Crystal record: Nb3C2As (P63/mmc)

This crystal was derived from Ti3C2As (P63/mmc; itself a constructed crystal) by replacing Ti by Nb.

Method
r2SCAN: meta-GGA DFT, gave the structure
PBEsol: plane-wave DFT, relaxed for itself

Computing times, on virtual CPUs of a shared AMD EPYC server
Method | k-points | One run
r2SCAN | 13×13×2 | 62 s on 1 CPU
PBEsol | 13×13×2 | 34 s on 1 CPU
r2SCAN+D3(BJ) | 13×13×2 | 36 s on 1 CPU
HSE06 | 12×12×2 | 44 s on 8 CPUs
One run is the wall time to compute the 12-atom cell from scratch, at fixed geometry with those k-points, plus any analysis of its bands, orbitals and charges, which differs between methods.

The formation energy's elemental references include diamond-cubic C. The resistivity is only the part that phonons cause in a perfect, ordered crystal, by the Boltzmann equation with harmonic phonons and no thermal expansion. In tests, half of 74 compounds measured 1.1 to 2 times r2SCAN's value, or 1.2 to 2.1 times PBEsol's, in part from their defects. A quarter measured more, carbides often several times as much, and a few about a third less than was computed. With a mean free path under about 3 nm a real metal's resistivity begins to saturate. That is left out, and may be why PBEsol puts titanium's and vanadium's about 25% high. The mean over directions is the inverse of the mean conductivity, and is near a polycrystal's value.

Properties
Property | Method and value
Formation energy (eV/atom) | r2SCAN gives −0.697, PBEsol gives −0.664
Volume per atom (Å³) | r2SCAN gives 13.26, PBEsol gives 12.95
Resistivity from phonons at 300 K (mean over directions), in μΩ cm | PBEsol gives 55.8
Bulk modulus (GPa) | PBEsol gives 238

It has no band gap in r2SCAN, and the states at the Fermi level are mainly Nb d. It has none in HSE06 either.

Stability
At 0 K, PBEsol finds no imaginary vibration in a supercell of 600 atoms.

Structure
The crystal is hexagonal (P63/mmc). Its primitive cell in extended XYZ format, in Å:
12
Lattice="3.2456 0 0 -1.6228 2.8108 0 0 0 17.4469" pbc="T T T"
C 0 1.874 10.021
C 1.623 0.937 7.426
C 1.623 0.937 1.297
C 0 1.874 16.149
Nb 0 0 0
Nb 0 0 8.723
Nb 0 1.874 2.447
Nb 1.623 0.937 15
Nb 1.623 0.937 11.17
Nb 0 1.874 6.277
As 0 0 4.362
As 0 0 13.085